Relaxed surfaces of LiCsSn2 (P63/mmc)

Miller indices refer to the conventional cell with roughly a = 9.4 Å, c = 31.0 Å. A slab's termination, or an adsorbate's site, needn't be the most stable one. Unless it was free, the lattice is the bulk crystal's, which may come from another functional.

A (10-16) slab (48 Cs, 48 Li and 96 Sn atoms), relaxed in r2SCAN+rVV10 with the first 84 atoms held:
192
Lattice="9.4166 0 0 0 57.9177 0 0 0 30.2675" pbc="T T F"
Sn 0 10.803 12.557
Sn 0 36.573 12.603
Li 2.352 38.172 12.588
Li 7.065 38.172 12.588
Sn 4.708 39.762 12.557
Cs 4.708 52.63 12.553
Li 0 52.655 12.588
Sn 4.708 12.059 12.68
Cs 0 1.401 12.952
Li 4.708 1.401 12.952
Li 0 30.359 12.952
Cs 4.708 30.359 12.952
Sn 4.708 48.66 13.224
Li 0 8.063 13.316
Sn 4.708 20.957 13.347
Li 2.352 22.547 13.316
Li 7.065 22.547 13.316
Sn 0 24.145 13.301
Sn 0 49.916 13.347
Cs 4.708 8.088 13.351
Li 4.708 14.732 13.679
Sn 0 39.337 13.745
Cs 0 14.563 13.786
Sn 4.708 4.073 13.95
Sn 0 5.318 14.057
Sn 1.492 32.304 14.411
Sn 7.924 32.304 14.411
Sn 4.708 23.71 14.473
Cs 2.528 42.458 14.46
Cs 6.889 42.458 14.46
Sn 3.216 46.476 14.607
Sn 6.201 46.476 14.607
Li 0 34.73 14.768
Cs 4.708 34.751 14.805
Li 2.356 49.208 14.772
Li 7.06 49.208 14.772
Sn 1.492 51.94 14.934
Sn 7.924 51.94 14.934
Sn 3.216 16.676 15.139
Sn 6.201 16.676 15.139
Cs 2.354 26.915 15.134
Cs 7.062 26.915 15.134
Sn 1.492 37.153 15.128
Sn 7.924 37.153 15.128
Cs 2.354 55.874 15.134
Cs 7.062 55.874 15.134
Sn 3.216 1.889 15.334
Sn 6.201 1.889 15.334
Li 2.352 4.622 15.496
Li 7.065 4.622 15.496
Cs 0 19.079 15.462
Li 4.708 19.099 15.5
Sn 1.492 7.353 15.66
Sn 7.924 7.353 15.66
Cs 2.181 11.372 15.807
Cs 7.236 11.372 15.807
Sn 0 30.12 15.795
Sn 3.216 21.526 15.856
Sn 6.201 21.526 15.856
Sn 4.708 48.511 16.21
Sn 0 49.757 16.317
Sn 4.708 14.493 16.523
Cs 4.708 39.267 16.481
Li 0 39.098 16.588
Sn 4.708 3.914 16.92
Sn 0 32.873 16.92
Cs 0 45.741 16.917
Sn 0 5.17 17.044
Sn 4.708 29.684 16.966
Li 2.356 31.282 16.951
Li 7.06 31.282 16.951
Li 4.708 45.766 16.951
Cs 0 23.47 17.315
Li 4.708 23.47 17.315
Li 0 52.429 17.315
Cs 4.708 52.429 17.315
Sn 0 41.77 17.587
Cs 0 1.199 17.714
Li 4.708 1.174 17.679
Sn 0 14.067 17.711
Li 2.356 15.658 17.679
Li 7.06 15.658 17.679
Sn 4.708 17.256 17.665
Sn 4.708 43.026 17.711
Cs 0 0.751 8.047
Sn 4.708 43.594 8.088
Li 2.358 45.188 8.173
Li 7.059 45.188 8.173
Li 4.708 37.474 8.591
Sn 0 55.082 8.689
Sn 4.708 57.146 8.768
Sn 0 28.118 8.874
Li 4.708 14.684 8.977
Li 0 22.116 9.26
Sn 4.708 46.361 9.333
Sn 0 10.726 9.474
Sn 4.708 12.104 9.749
Cs 4.708 22.176 9.852
Sn 0 30.754 10.031
Cs 4.708 26.676 10.117
Sn 3.194 39.194 10.075
Sn 6.223 39.194 10.075
Cs 0 41.316 10.091
Li 4.708 41.631 10.205
Li 2.402 56.047 10.196
Li 7.015 56.047 10.196
Cs 2.332 49.526 10.266
Cs 7.084 49.526 10.266
Sn 1.518 53.258 10.308
Sn 7.898 53.258 10.308
Sn 3.207 1.054 10.508
Sn 6.209 1.054 10.508
Sn 3.211 44.121 10.642
Sn 6.206 44.121 10.642
Sn 1.502 23.826 10.804
Sn 7.915 23.826 10.804
Cs 2.108 33.88 10.929
Cs 7.309 33.88 10.929
Cs 2.381 4.938 11.044
Cs 7.036 4.938 11.044
Sn 1.499 8.731 10.996
Sn 7.917 8.731 10.996
Li 2.255 11.543 11.043
Li 7.161 11.543 11.043
Li 0 26.271 11.064
Sn 3.188 14.258 11.307
Sn 6.228 14.258 11.307
Sn 1.523 28.612 11.418
Sn 7.893 28.612 11.418
Sn 4.708 36.981 11.422
Cs 2.517 18.161 11.79
Cs 6.899 18.161 11.79
Sn 0 55.387 11.769
Sn 4.708 56.748 11.833
Sn 0 21.419 11.969
Li 4.708 46.007 12.202
Cs 0 46.187 12.245
Cs 4.708 7.631 17.939
Li 0 7.787 18.085
Sn 4.708 32.416 18.253
Cs 2.214 35.557 18.489
Cs 7.203 35.557 18.489
Sn 0 55.002 18.45
Sn 4.708 56.355 18.515
Sn 3.185 25.219 18.849
Sn 6.232 25.219 18.849
Sn 0 16.858 18.876
Sn 1.524 39.524 18.884
Sn 7.892 39.524 18.884
Li 4.708 27.574 19.221
Li 2.367 42.254 19.231
Li 7.05 42.254 19.231
Cs 2.359 49.067 19.157
Cs 7.058 49.067 19.157
Cs 2.518 20.004 19.26
Cs 6.899 20.004 19.26
Sn 3.206 45.082 19.285
Sn 6.21 45.082 19.285
Sn 3.209 30.045 19.468
Sn 6.207 30.045 19.468
Sn 1.491 9.685 19.653
Sn 7.925 9.685 19.653
Sn 1.499 52.782 19.776
Sn 7.918 52.782 19.776
Cs 4.708 12.334 19.892
Sn 3.193 0.577 19.965
Sn 6.224 0.577 19.965
Cs 2.357 4.312 19.962
Cs 7.059 4.312 19.962
Li 0 12.246 19.984
Cs 0 27.225 20.088
Li 2.303 55.714 20.086
Li 7.114 55.714 20.086
Sn 4.708 23.069 20.23
Sn 1.45 14.719 20.287
Sn 7.966 14.719 20.287
Cs 0 31.727 20.476
Sn 0 41.42 20.581
Sn 4.708 42.869 20.715
Sn 0 7.461 20.998
Li 4.708 31.819 20.98
Li 0 38.717 21.107
Cs 4.708 16.342 21.372
Sn 4.708 25.702 21.394
Sn 0 54.615 21.508
Li 4.708 45.509 21.611
Sn 4.708 56.681 21.599
Cs 0 44.848 21.7
Li 2.261 8.672 22.183
Li 7.155 8.672 22.183
Sn 0 10.306 22.18
Cs 4.708 53.098 22.201

A (11-22) slab (48 Cs, 48 Li and 96 Sn atoms), relaxed in r2SCAN+rVV10:
192
Lattice="16.3101 0 0 0 32.3878 0 0 0 32.1438" pbc="T T F"
Li 6.812 1.766 8.226
Li 1.318 17.999 8.159
Sn 0.651 0.4 8.381
Sn 7.365 15.852 8.621
Li 16.026 30.264 8.71
Cs 1.79 5.41 9.346
Cs 6.463 21.391 9.309
Sn 4.696 3.035 9.357
Sn 3.441 19.143 9.38
Cs 0.073 13.548 9.68
Sn 14.435 32.24 9.871
Sn 9.881 15.614 9.992
Sn 2.58 16.395 10.108
Sn 5.575 0.29 10.222
Li 2.799 0.913 10.235
Li 6.949 9.418 10.414
Li 5.425 17.015 10.366
Li 1.336 25.465 10.401
Sn 3.437 23.702 10.546
Sn 4.786 7.698 10.564
Cs 10.707 0.879 10.688
Sn 8.102 17.869 10.715
Cs 13.408 17.127 10.761
Sn 0.766 18.727 10.785
Sn 0.096 1.778 10.868
Sn 7.293 2.665 10.856
Cs 4.767 28.962 11.063
Sn 0.775 31.269 11.094
Li 5.685 5.003 11.214
Cs 4.081 12.876 11.184
Sn 7.748 26.484 11.235
Li 2.43 21.05 11.298
Sn 0.664 10.286 11.404
Sn 7.366 15.027 11.496
Cs 11.965 29.293 11.645
Cs 10.606 20.535 11.814
Cs 13.84 4.423 11.864
Cs 12.057 13.087 11.9
Sn 16.099 7.594 12.045
Sn 8.452 23.758 11.963
Sn 7.334 7.209 12.083
Sn 0.91 23.346 12.142
Li 5.604 24.724 12.102
Sn 4.672 2.34 12.196
Sn 3.368 18.349 12.196
Li 2.7 8.556 12.356
Li 14.945 0.107 12.691
Li 1.23 16.527 12.662
Li 6.755 0.461 12.789
Sn 5.528 9.535 12.833
Li 9.485 16.417 12.758
Sn 2.792 25.662 12.777
Sn 14.456 9.893 12.875
Sn 10.083 26.026 12.936
Cs 13.597 24.389 12.977
Sn 8.836 30.932 12.996
Cs 10.87 8.31 13.107
Sn 15.387 14.722 13.144
Sn 4.722 6.749 13.398
Sn 3.573 22.887 13.393
Cs 6.853 20.338 13.539
Li 8.154 28.182 13.542
Cs 1.377 4.372 13.658
Li 16.291 12.002 13.66
Sn 12.703 1.491 13.999
Cs 9.332 3.97 13.955
Cs 15.105 20.098 13.95
Sn 11.752 17.689 14.093
Sn 7.372 25.534 14.127
Cs 0.137 28.528 14.143
Sn 0.77 9.348 14.277
Cs 8.064 12.386 14.368
Sn 1.735 14.207 14.383
Sn 6.357 30.405 14.478
Li 9.541 23.751 14.629
Cs 2.714 32.096 14.557
Li 14.869 7.641 14.705
Sn 13.555 31.141 14.839
Li 6.846 7.97 14.867
Cs 5.454 15.896 14.852
Li 1.465 24.139 14.897
Li 10.802 31.96 14.92
Sn 10.876 14.99 14.973
Li 13.615 15.789 15.141
Sn 11.771 21.994 15.175
Sn 8.088 0.302 15.291
Sn 12.679 5.861 15.292
Sn 0.07 16.495 15.306
Sn 15.293 1.096 15.416
Sn 9.159 17.331 15.515
Sn 8.985 29.886 15.761
Sn 15.523 13.701 15.9
Cs 12.248 27.556 16.021
Cs 5.614 3.306 16.072
Li 13.591 3.306 16.072
Cs 4.08 11.419 16.065
Cs 12.248 11.443 16.123
Cs 2.547 19.5 16.072
Li 10.883 19.5 16.072
Cs 4.08 27.58 16.079
Sn 15.523 25.298 16.244
Sn 8.985 9.113 16.382
Sn 9.159 21.668 16.628
Sn 15.293 5.516 16.728
Sn 0.07 22.504 16.838
Sn 12.679 0.751 16.851
Sn 8.088 6.309 16.853
Sn 11.771 17.005 16.969
Li 13.615 23.21 17.003
Li 10.802 7.039 17.224
Li 1.465 14.86 17.246
Sn 10.876 24.009 17.171
Sn 13.555 7.858 17.305
Cs 5.454 23.103 17.291
Li 6.846 31.03 17.277
Li 14.869 31.359 17.439
Li 9.541 15.248 17.515
Cs 2.714 6.904 17.587
Sn 6.357 8.595 17.665
Sn 1.735 24.792 17.761
Cs 8.064 26.613 17.776
Sn 0.77 29.652 17.867
Cs 0.137 10.471 18
Sn 7.372 13.465 18.016
Sn 12.703 5.121 18.144
Sn 11.752 21.31 18.051
Cs 9.332 2.641 18.189
Cs 15.105 18.901 18.194
Cs 1.377 2.24 18.486
Li 16.291 26.997 18.484
Li 8.154 10.817 18.602
Cs 6.853 18.661 18.604
Sn 4.722 32.251 18.746
Sn 3.573 16.113 18.751
Sn 15.387 24.277 19
Cs 10.87 30.689 19.036
Sn 8.836 8.068 19.148
Sn 10.083 12.973 19.208
Cs 13.597 14.61 19.167
Sn 14.456 29.107 19.268
Sn 5.528 29.464 19.311
Li 6.755 6.15 19.355
Sn 2.792 13.337 19.367
Li 9.485 22.582 19.386
Li 14.945 6.504 19.452
Li 1.23 22.472 19.482
Li 2.7 30.443 19.788
Sn 4.672 4.271 19.948
Sn 3.368 20.65 19.948
Li 5.604 14.276 20.041
Sn 0.91 15.653 20.002
Sn 16.099 31.405 20.099
Sn 7.334 31.791 20.061
Sn 8.452 15.242 20.181
Cs 12.057 25.912 20.243
Cs 13.84 2.188 20.28
Cs 10.606 18.465 20.33
Cs 11.965 9.706 20.499
Sn 7.366 23.972 20.648
Sn 0.664 28.713 20.74
Li 2.43 17.949 20.846
Li 5.685 1.608 20.93
Sn 7.748 12.515 20.909
Cs 4.081 26.123 20.96
Sn 0.775 7.73 21.05
Cs 4.767 10.037 21.081
Sn 7.293 3.947 21.287
Sn 0.096 4.833 21.276
Sn 0.766 20.273 21.359
Sn 8.102 21.13 21.429
Cs 13.408 21.872 21.383
Cs 10.707 5.732 21.455
Sn 3.437 15.297 21.598
Sn 4.786 31.301 21.58
Li 1.336 13.534 21.743
Li 6.949 29.581 21.729
Li 5.425 21.984 21.777
Li 2.799 5.698 21.909
Sn 5.575 6.322 21.921
Sn 2.58 22.605 22.036
Sn 9.881 23.385 22.152
Sn 14.435 6.759 22.273
Cs 0.073 25.452 22.463
Cs 1.79 1.202 22.798
Sn 4.696 3.577 22.787
Cs 6.463 17.608 22.835
Sn 3.441 19.857 22.764
Li 16.026 8.736 23.434
Sn 7.365 23.148 23.523
Sn 0.651 6.212 23.762
Li 6.812 4.846 23.918
Li 1.318 21 23.985

A (11-20) slab (48 Cs, 48 Li and 96 Sn atoms), relaxed in r2SCAN+rVV10 with the first 80 atoms held:
192
Lattice="16.3101 0 0 0 30.9886 0 0 0 30.5049" pbc="T T F"
Cs 1.259 7.747 12.725
Cs 15.051 23.241 12.725
Cs 4.078 0 12.898
Cs 12.233 0 12.898
Li 6.795 3.872 12.896
Li 14.95 3.872 12.9
Li 6.795 11.622 12.896
Li 14.95 11.622 12.9
Cs 4.078 15.494 12.898
Cs 12.233 15.494 12.898
Li 1.36 19.367 12.9
Li 9.515 19.367 12.896
Li 1.36 27.116 12.9
Li 9.515 27.116 12.896
Cs 9.414 7.747 13.072
Cs 6.896 23.241 13.072
Sn 9.017 2.273 13.76
Sn 12.73 5.473 13.76
Sn 12.73 10.021 13.76
Sn 9.017 13.221 13.76
Sn 7.293 17.767 13.76
Sn 3.58 20.967 13.76
Sn 3.58 25.515 13.76
Sn 7.293 28.715 13.76
Cs 0 0 15.252
Li 8.155 0 15.252
Sn 6.432 2.273 15.252
Sn 13.592 3.03 15.252
Cs 2.718 3.915 15.252
Li 10.876 3.872 15.252
Sn 8.155 4.697 15.252
Sn 15.315 5.473 15.252
Cs 5.637 7.747 15.252
Li 13.592 7.747 15.252
Sn 15.315 10.021 15.252
Sn 8.155 10.797 15.252
Cs 2.718 11.579 15.252
Li 10.876 11.622 15.252
Sn 13.592 12.465 15.252
Sn 6.432 13.221 15.252
Cs 0 15.494 15.252
Li 8.155 15.494 15.252
Sn 9.878 17.767 15.252
Sn 2.718 18.524 15.252
Li 5.434 19.367 15.252
Cs 13.592 19.41 15.252
Sn 8.155 20.191 15.252
Sn 0.995 20.967 15.252
Li 2.718 23.241 15.252
Cs 10.673 23.241 15.252
Sn 0.995 25.515 15.252
Sn 8.155 26.292 15.252
Li 5.434 27.116 15.252
Cs 13.592 27.073 15.252
Sn 2.718 27.959 15.252
Sn 9.878 28.715 15.252
Sn 9.017 2.273 16.745
Sn 12.73 5.473 16.745
Sn 12.73 10.021 16.745
Sn 9.017 13.221 16.745
Sn 7.293 17.767 16.745
Sn 3.58 20.967 16.745
Sn 3.58 25.515 16.745
Sn 7.293 28.715 16.745
Cs 9.414 7.747 17.433
Cs 6.896 23.241 17.433
Cs 4.078 0 17.607
Cs 12.233 0 17.607
Li 6.795 3.872 17.609
Li 14.95 3.872 17.604
Li 6.795 11.622 17.609
Li 14.95 11.622 17.604
Cs 4.078 15.494 17.607
Cs 12.233 15.494 17.607
Li 1.36 19.367 17.604
Li 9.515 19.367 17.609
Li 1.36 27.116 17.604
Li 9.515 27.116 17.609
Cs 1.259 7.747 17.78
Cs 15.051 23.241 17.78
Cs 3.048 0.253 8
Li 6.877 3.766 8.12
Li 6.872 11.567 8.182
Li 9.451 19.357 8.184
Li 9.586 27.173 8.176
Cs 1.746 7.776 8.349
Cs 14.574 23.151 8.34
Sn 0.46 2.611 8.834
Sn 4.749 5.303 8.82
Sn 4.772 10.043 8.948
Sn 11.545 20.888 8.947
Sn 11.624 25.576 8.949
Sn 15.718 28.646 8.886
Sn 0.821 13.086 9.023
Sn 15.528 17.878 9.013
Li 5.847 7.674 10.165
Li 10.493 23.244 10.242
Li 2.631 3.859 10.266
Li 13.68 27.173 10.298
Li 16.139 0.066 10.404
Sn 5.484 2.835 10.406
Sn 7.345 5.233 10.401
Sn 0.159 26.248 10.409
Sn 14.452 2.466 10.522
Sn 16.195 4.875 10.545
Sn 7.42 10.079 10.474
Sn 0 10.692 10.546
Li 2.749 11.602 10.486
Sn 5.543 12.475 10.497
Sn 14.619 13.11 10.512
Li 0.021 15.486 10.489
Sn 1.719 17.875 10.518
Sn 10.769 18.448 10.498
Li 13.568 19.323 10.458
Sn 0.004 20.279 10.545
Sn 8.909 20.855 10.476
Sn 8.991 25.668 10.454
Sn 10.876 28.05 10.502
Sn 1.828 28.673 10.556
Cs 10.98 3.929 10.819
Cs 11.061 11.666 10.803
Cs 8.14 15.492 10.827
Cs 5.261 19.342 10.804
Cs 13.818 7.812 10.855
Cs 2.449 23.199 10.873
Cs 5.329 27.036 10.86
Cs 8.243 30.96 10.86
Sn 4.691 5.367 11.754
Sn 0.837 2.351 11.869
Sn 4.801 9.926 11.875
Sn 11.543 20.982 11.873
Sn 11.615 25.526 11.875
Sn 15.501 28.667 11.939
Sn 0.885 13.126 12.073
Sn 15.443 17.839 12.065
Sn 11.633 25.49 18.649
Sn 15.499 28.673 18.604
Sn 0.835 2.343 18.687
Sn 4.68 5.419 18.759
Sn 4.621 10.094 18.769
Sn 0.802 13.139 18.751
Sn 15.532 17.826 18.755
Sn 11.72 20.804 18.774
Cs 10.945 3.908 19.643
Cs 13.724 7.708 19.631
Cs 10.911 11.515 19.603
Cs 8.146 15.496 19.6
Cs 5.407 19.494 19.605
Cs 2.537 23.301 19.613
Cs 5.359 27.054 19.607
Cs 8.241 30.96 19.623
Sn 14.451 2.508 20.03
Sn 16.213 4.892 19.96
Sn 14.389 13.112 19.976
Sn 1.947 17.865 19.97
Sn 9.003 25.543 20.037
Sn 10.829 27.982 20.037
Sn 1.825 28.654 19.982
Sn 5.515 2.909 20.108
Sn 7.332 5.351 20.097
Sn 7.268 10.184 20.117
Sn 16.056 10.677 20.129
Sn 5.427 12.601 20.111
Li 0.013 15.483 20.143
Sn 10.898 18.319 20.132
Sn 0.268 20.289 20.137
Sn 9.067 20.742 20.128
Sn 0.143 26.241 20.104
Li 16.103 0.073 20.164
Li 2.638 3.88 20.248
Li 13.665 27.18 20.237
Li 10.63 23.165 20.286
Li 5.715 7.751 20.375
Li 2.542 11.589 20.365
Li 13.787 19.349 20.387
Sn 11.615 25.538 21.59
Sn 0.463 2.657 21.721
Sn 4.749 5.344 21.707
Sn 4.695 10.147 21.723
Sn 11.635 20.792 21.727
Sn 15.719 28.625 21.66
Sn 0.345 12.984 21.785
Sn 15.998 17.974 21.789
Cs 1.691 7.667 22.19
Cs 14.64 23.279 22.187
Li 9.496 27.051 22.321
Li 6.929 3.863 22.371
Li 6.843 11.694 22.379
Cs 3.184 15.164 22.449
Li 9.495 19.242 22.396
Cs 3.076 0.292 22.453
Cs 13.154 15.801 22.466

A (10-10) slab (32 Cs, 32 Li and 64 Sn atoms), relaxed in r2SCAN+rVV10:
128
Lattice="9.4166 0 0 0 30.9886 0 0 0 32.6901" pbc="T T F"
Cs 4.637 19.167 7.329
Cs 4.637 27.316 7.329
Sn 1.411 20.982 8.609
Sn 7.861 20.982 8.608
Sn 1.411 25.501 8.609
Sn 7.861 25.501 8.608
Sn 9.343 18.525 9.168
Sn 9.343 27.958 9.168
Li 4.635 3.688 9.503
Li 4.635 11.806 9.503
Cs 4.635 23.241 9.463
Li 9.344 23.241 9.544
Cs 9.344 3.683 10.018
Cs 9.344 11.811 10.018
Sn 4.635 17.531 10.654
Sn 4.635 28.952 10.654
Li 2.233 19.218 10.786
Li 7.038 19.22 10.789
Li 2.233 27.265 10.786
Li 7.038 27.263 10.789
Sn 9.344 20.857 11.199
Sn 9.344 25.626 11.199
Cs 2.311 7.747 11.333
Cs 6.961 7.747 11.334
Sn 3.152 2.237 11.356
Sn 6.118 2.237 11.355
Sn 3.152 13.257 11.356
Sn 6.118 13.257 11.355
Cs 9.343 15.759 11.822
Cs 9.343 30.724 11.822
Sn 4.636 4.791 12.068
Sn 4.636 10.703 12.068
Sn 4.635 20.113 12.183
Sn 4.635 26.37 12.183
Li 4.635 0.024 12.524
Li 4.635 15.47 12.524
Sn 3.113 17.779 13.183
Sn 6.157 17.778 13.184
Cs 2.437 23.241 13.248
Cs 6.833 23.241 13.247
Sn 3.113 28.704 13.183
Sn 6.157 28.704 13.184
Sn 9.345 5.564 13.331
Sn 9.345 9.93 13.331
Li 2.254 3.971 13.538
Li 7.018 3.972 13.537
Li 2.254 11.523 13.538
Li 7.018 11.522 13.537
Sn 4.637 2.49 13.91
Sn 4.637 13.005 13.91
Sn 9.344 3.024 14.919
Cs 4.635 7.747 14.917
Sn 9.344 12.47 14.919
Cs 9.344 19.435 14.859
Cs 9.344 27.048 14.859
Li 4.635 19.344 14.967
Li 4.635 27.139 14.967
Li 9.345 7.747 15.194
Sn 1.426 5.425 15.886
Sn 7.845 5.426 15.885
Sn 1.426 10.069 15.886
Sn 7.845 10.069 15.885
Cs 2.283 0 16.345
Cs 6.991 0 16.345
Cs 2.283 15.494 16.345
Cs 6.991 15.495 16.345
Sn 3.137 20.92 16.805
Sn 6.135 20.919 16.804
Sn 3.137 25.563 16.805
Sn 6.135 25.564 16.804
Li 4.637 23.241 17.496
Li 9.343 3.85 17.723
Li 9.343 11.644 17.723
Cs 4.635 3.941 17.831
Cs 4.635 11.553 17.831
Sn 4.636 18.518 17.771
Cs 9.344 23.241 17.773
Sn 4.636 27.965 17.771
Sn 9.345 17.984 18.78
Sn 9.345 28.499 18.78
Li 2.31 19.466 19.154
Li 6.963 19.465 19.153
Li 2.31 27.017 19.154
Li 6.963 27.017 19.153
Cs 2.124 7.747 19.443
Cs 7.146 7.747 19.442
Sn 4.637 21.059 19.359
Sn 4.637 25.424 19.359
Sn 1.449 2.284 19.506
Sn 7.821 2.284 19.507
Sn 1.449 13.21 19.506
Sn 7.821 13.21 19.507
Li 9.343 15.518 20.166
Li 9.343 30.965 20.166
Sn 9.343 4.619 20.507
Sn 9.343 10.876 20.507
Sn 9.344 20.285 20.622
Sn 9.344 26.197 20.622
Cs 4.635 0.265 20.868
Cs 4.635 15.229 20.868
Sn 1.41 17.731 21.336
Sn 7.861 17.731 21.334
Sn 1.41 28.752 21.336
Sn 7.861 28.752 21.334
Cs 2.253 23.241 21.356
Cs 7.02 23.241 21.357
Sn 4.636 5.362 21.491
Sn 4.636 10.132 21.491
Li 2.329 3.725 21.901
Li 6.941 3.724 21.904
Li 2.329 11.769 21.901
Li 6.941 11.771 21.904
Sn 9.344 2.037 22.036
Sn 9.344 13.457 22.036
Cs 4.636 19.177 22.672
Cs 4.636 27.306 22.672
Li 4.636 7.747 23.146
Cs 9.344 7.747 23.227
Li 9.343 19.182 23.187
Li 9.343 27.301 23.187
Sn 4.635 3.031 23.522
Sn 4.635 12.463 23.522
Sn 3.152 5.488 24.082
Sn 6.119 5.488 24.082
Sn 3.152 10.007 24.082
Sn 6.119 10.007 24.082
Cs 9.345 3.673 25.361
Cs 9.345 11.822 25.361

A (10-10) slab (48 Cs, 48 Li and 96 Sn atoms), relaxed in r2SCAN+rVV10:
192
Lattice="9.4166 0 0 0 30.9886 0 0 0 40.8451" pbc="T T F"
Cs 4.66 19.179 7.355
Cs 4.66 27.304 7.355
Sn 1.433 21.003 8.629
Sn 7.884 21.005 8.631
Sn 1.433 25.479 8.629
Sn 7.884 25.478 8.631
Sn 9.366 18.538 9.144
Sn 9.366 27.944 9.144
Li 4.659 3.608 9.504
Li 4.659 11.887 9.504
Cs 4.657 23.241 9.481
Li 9.369 23.241 9.618
Cs 9.369 3.616 10.031
Cs 9.369 11.878 10.031
Sn 4.66 17.515 10.675
Sn 4.66 28.968 10.675
Li 2.257 19.207 10.778
Li 7.06 19.211 10.78
Li 2.257 27.276 10.778
Li 7.06 27.272 10.78
Sn 9.368 20.828 11.223
Sn 9.368 25.655 11.223
Cs 2.338 7.747 11.293
Cs 6.981 7.747 11.296
Sn 3.179 2.186 11.386
Sn 6.141 2.189 11.384
Sn 3.179 13.308 11.386
Sn 6.141 13.306 11.384
Cs 9.366 15.834 11.831
Cs 9.366 30.649 11.831
Sn 4.659 4.768 12.044
Sn 4.659 10.726 12.044
Sn 4.657 20.13 12.149
Sn 4.657 26.353 12.149
Li 4.663 15.508 12.6
Li 4.663 30.975 12.6
Sn 3.138 17.821 13.205
Sn 6.179 17.825 13.206
Sn 3.138 28.662 13.205
Sn 6.179 28.658 13.206
Sn 9.37 5.567 13.323
Sn 9.37 9.927 13.323
Cs 2.458 23.241 13.295
Cs 6.858 23.241 13.294
Li 2.29 3.978 13.523
Li 7.03 3.982 13.518
Li 2.29 11.517 13.523
Li 7.03 11.512 13.518
Sn 4.662 2.489 13.93
Sn 4.662 13.005 13.93
Sn 9.367 3.017 14.878
Cs 4.658 7.747 14.863
Sn 9.367 12.477 14.878
Li 4.656 19.472 14.954
Cs 9.369 19.477 14.956
Li 4.656 27.011 14.954
Cs 9.369 27.006 14.956
Li 9.369 7.747 15.183
Sn 1.447 5.413 15.88
Sn 7.871 5.414 15.877
Sn 1.447 10.082 15.88
Sn 7.871 10.08 15.877
Cs 2.277 15.538 16.316
Cs 7.043 15.541 16.318
Cs 2.277 30.945 16.316
Cs 7.043 30.942 16.318
Sn 3.165 20.983 16.863
Sn 6.153 20.979 16.86
Sn 3.165 25.5 16.863
Sn 6.153 25.504 16.86
Li 9.365 3.75 17.664
Li 9.365 11.745 17.664
Sn 4.657 18.535 17.699
Li 4.665 23.241 17.719
Sn 4.657 27.948 17.699
Cs 4.661 3.887 17.8
Cs 4.661 11.608 17.8
Cs 9.364 23.241 17.881
Sn 9.369 17.787 18.716
Sn 9.369 28.696 18.716
Li 2.315 19.38 19.08
Li 7.004 19.375 19.077
Li 2.315 27.103 19.08
Li 7.004 27.108 19.077
Cs 2.14 7.747 19.218
Cs 7.181 7.747 19.214
Sn 4.661 20.976 19.446
Sn 4.661 25.507 19.446
Sn 1.448 2.254 19.551
Sn 7.87 2.252 19.553
Sn 1.448 13.241 19.551
Sn 7.87 13.243 19.553
Cs 4.658 0 20.423
Li 9.369 0 20.423
Sn 9.366 4.689 20.37
Sn 9.366 10.806 20.37
Cs 4.658 15.494 20.423
Li 9.369 15.494 20.423
Sn 9.366 20.183 20.475
Sn 9.366 26.3 20.475
Sn 1.448 17.748 21.294
Sn 7.87 17.746 21.292
Sn 1.448 28.735 21.294
Sn 7.87 28.737 21.292
Sn 4.661 5.482 21.399
Sn 4.661 10.013 21.399
Cs 2.14 23.241 21.627
Cs 7.181 23.241 21.631
Li 2.315 3.885 21.765
Li 7.004 3.881 21.768
Li 2.315 11.609 21.765
Li 7.004 11.613 21.768
Sn 9.369 2.293 22.129
Sn 9.369 13.201 22.129
Cs 9.364 7.747 22.964
Cs 4.661 19.381 23.045
Cs 4.661 27.102 23.045
Sn 4.657 3.041 23.146
Li 4.665 7.747 23.126
Sn 4.657 12.454 23.146
Li 9.365 19.244 23.181
Li 9.365 27.239 23.181
Sn 3.165 5.489 23.982
Sn 6.153 5.484 23.985
Sn 3.165 10.006 23.982
Sn 6.153 10.01 23.985
Cs 2.277 0.043 24.529
Cs 7.043 0.046 24.527
Cs 7.043 15.448 24.527
Cs 2.277 15.451 24.529
Sn 1.447 20.907 24.965
Sn 7.871 20.909 24.968
Sn 1.447 25.576 24.965
Sn 7.871 25.574 24.968
Li 9.369 23.241 25.662
Li 4.656 3.977 25.891
Cs 9.369 3.983 25.889
Li 4.656 11.517 25.891
Cs 9.369 11.511 25.889
Sn 9.367 18.512 25.968
Cs 4.658 23.241 25.982
Sn 9.367 27.971 25.968
Sn 4.662 17.984 26.915
Sn 4.662 28.499 26.915
Li 2.29 19.472 27.322
Li 7.03 19.477 27.327
Li 2.29 27.011 27.322
Li 7.03 27.006 27.327
Cs 2.458 7.747 27.55
Sn 9.37 21.061 27.522
Sn 9.37 25.422 27.522
Sn 3.138 2.327 27.64
Sn 6.179 2.33 27.639
Cs 6.858 7.747 27.551
Sn 3.138 13.167 27.64
Sn 6.179 13.164 27.639
Li 4.663 0.013 28.245
Li 4.663 15.481 28.245
Sn 4.657 4.635 28.696
Sn 4.657 10.859 28.696
Sn 4.659 20.263 28.801
Sn 4.659 26.22 28.801
Cs 9.366 0.339 29.014
Cs 9.366 15.155 29.014
Sn 3.179 17.681 29.459
Sn 6.141 17.683 29.461
Cs 6.981 23.241 29.549
Sn 3.179 28.802 29.459
Sn 6.141 28.8 29.461
Sn 9.368 5.333 29.622
Sn 9.368 10.161 29.622
Cs 2.338 23.241 29.553
Li 2.257 3.713 30.068
Li 7.06 3.717 30.065
Li 2.257 11.782 30.068
Li 7.06 11.778 30.065
Sn 4.66 2.02 30.17
Sn 4.66 13.474 30.17
Cs 9.369 19.111 30.814
Cs 9.369 27.372 30.814
Li 9.369 7.747 31.228
Li 4.659 19.102 31.341
Li 4.659 27.381 31.341
Cs 4.657 7.747 31.364
Sn 9.366 3.044 31.702
Sn 9.366 12.45 31.702
Sn 1.433 5.509 32.216
Sn 7.884 5.511 32.215
Sn 1.433 9.985 32.216
Sn 7.884 9.983 32.215
Cs 4.66 3.685 33.49
Cs 4.66 11.81 33.49
